Relaxed structures from a DFT study of an O vacancy holding one H in amorphous In-Ga-Zn oxide (In:Ga:Zn = 1:1:2)

They can include metastable forms and reference structures, such as a clean host or a free molecule. Learned potentials proposed many of the starting structures, and made any amorphous part.

A periodic cell (Ga18HIn18O89Zn36, charge +1), relaxed in HSE06:
162
Lattice="12.801 0 0 0 12.801 0 0 0 12.801" pbc="T T T"
O 1.96 3.65 0.091
In 4.091 8.513 0.079
Zn 1.379 7.273 0.233
H 11.545 3.128 0.321
O 3.557 0.478 0.359
O 8.798 11.574 0.447
O 8.765 2.007 0.513
Zn 3.507 4.76 0.541
O 10.313 8.785 0.538
O 6.08 2.489 0.575
O 5.457 10.178 0.613
O 2.177 9.178 0.774
O 7.363 5.109 0.879
Zn 0.702 2.551 0.97
Zn 11.36 5.39 1.086
O 11.089 0.36 1.23
Ga 7.612 3.306 1.265
O 11.669 3.393 1.253
O 0.164 11.036 1.318
Zn 5.132 1.024 1.363
O 0.144 6.438 1.408
Zn 11.343 9.947 1.666
O 7.547 7.879 1.772
Ga 2.633 0.498 1.95
Zn 9.414 7.57 1.855
O 4.753 7.801 1.94
O 0.894 0.961 1.972
In 10.172 1.963 2.107
O 4.624 4.701 2.148
Zn 6.31 9.603 2.24
Zn 8.891 11.671 2.333
In 6.156 6.186 2.376
Ga 12.34 12.534 2.511
O 2.987 11.594 2.564
O 3.687 1.83 2.652
O 8.886 3.451 2.659
In 1.576 10.053 2.692
O 10.584 6.371 2.818
O 5.68 12.689 2.911
Ga 12.38 7.05 3.045
O 12.432 8.904 3.02
O 10.731 11.307 3.13
O 7.784 10.393 3.245
Ga 4.412 3.316 3.345
O 8.492 0.544 3.439
Ga 4.178 8.296 3.644
O 11.414 1.169 3.702
Ga 4.396 11.595 3.773
O 5.106 9.887 3.859
Ga 6.717 0.905 4.044
O 6.129 2.698 3.979
O 7.54 5.557 3.951
O 2.425 8.626 3.993
O 0.499 11.602 3.985
In 9.576 4.832 4.065
O 5.084 6.853 4.327
O 11.569 3.958 4.532
O 0.33 6.451 4.568
In 11.84 10.157 4.685
In 10.043 0.035 4.794
O 3.481 4.005 4.803
O 9.941 9.13 4.841
Ga 8.176 9.775 4.832
Ga 12.292 2.309 4.877
O 1.245 1.782 5.047
Zn 6.936 3.951 5.224
O 3.456 12.159 5.248
Zn 6.737 6.699 5.305
Zn 1.576 12.594 5.36
Zn 4.224 5.586 5.635
O 6.198 0.285 5.737
In 1.498 7.709 5.739
O 8.767 3.679 5.817
O 10.117 6.161 5.77
O 7.707 8.226 5.844
Ga 2.381 2.989 5.878
In 12.228 5.273 6.059
Ga 9.594 7.837 6.074
O 0.186 9.235 6.138
O 11.017 11.521 6.065
O 8.938 0.622 6.4
O 11.517 1.732 6.462
O 6.058 5.271 6.507
O 3.159 6.863 6.546
O 7.979 10.696 6.502
Zn 4.36 0.343 6.586
O 1.116 3.972 6.843
Ga 7.461 12.512 6.897
O 3.573 2.147 6.98
Zn 9.672 2.336 6.953
Zn 9.339 4.961 7.169
Zn 9.883 10.513 7.319
O 0.288 6.651 7.415
O 0.981 12.237 7.388
Zn 11.85 0.002 7.455
Zn 6.866 9.309 7.453
Zn 0.929 10.336 7.521
O 11.14 4.365 7.687
O 10.071 8.537 7.704
Zn 12.569 2.876 7.896
Zn 3.755 7.722 8.122
Zn 11.935 7.926 8.241
Zn 6.525 5.961 8.295
O 2.489 9.407 8.261
O 5.167 9.377 8.338
Zn 1.485 5.237 8.458
O 4.323 12.712 8.472
O 8.369 5.453 8.706
O 10.534 11.677 8.733
O 7.423 12.446 8.696
O 7.32 7.95 8.763
O 9.394 2.172 8.895
O 12.381 1.232 9.022
In 3.787 2.221 8.99
O 12.667 9.546 9.091
In 3.799 10.786 9.212
Zn 1.183 0.074 9.328
Zn 9.139 0.22 9.317
O 4.979 6.497 9.368
Zn 11.423 5.13 9.532
O 2.337 6.673 9.487
O 0.214 4.029 9.611
In 9.125 7.54 9.599
Zn 8.532 3.734 9.7
O 2.955 4.092 9.67
Zn 5.971 0.175 9.846
O 11.126 6.972 9.933
Ga 11.373 10.575 9.949
In 1.696 8.54 10.018
O 5.472 2.056 10.144
In 5.773 8.409 10.163
O 2.382 1.337 10.261
In 11.066 2.222 10.346
Ga 3.639 5.689 10.537
O 10.101 9.38 10.597
O 1.99 11.404 10.58
O 10.243 4.093 10.738
O 3.69 9.018 10.8
O 4.862 11.61 10.838
In 1.453 3.096 10.986
O 9.909 0.553 11.129
O 7.436 4.002 11.243
O 7.263 9.713 11.374
O 12.101 11.343 11.424
Zn 3.288 12.723 11.42
O 8.384 6.888 11.465
Ga 5.862 3.046 11.606
Zn 11.293 8.092 11.644
O 4.768 4.572 11.72
O 0.419 8.463 11.684
O 6.919 0.011 11.762
O 12.525 1.997 11.879
Zn 6.475 5.651 11.902
O 5.723 7.422 12.008
Zn 9.164 10.108 12.108
Ga 6.196 11.125 12.053
Zn 11.656 0.199 12.246
In 9.343 5.239 12.315
O 2.997 6.467 12.293
In 1.021 10.486 12.274
Ga 8.564 0.423 12.414
Zn 7.39 8.168 12.671
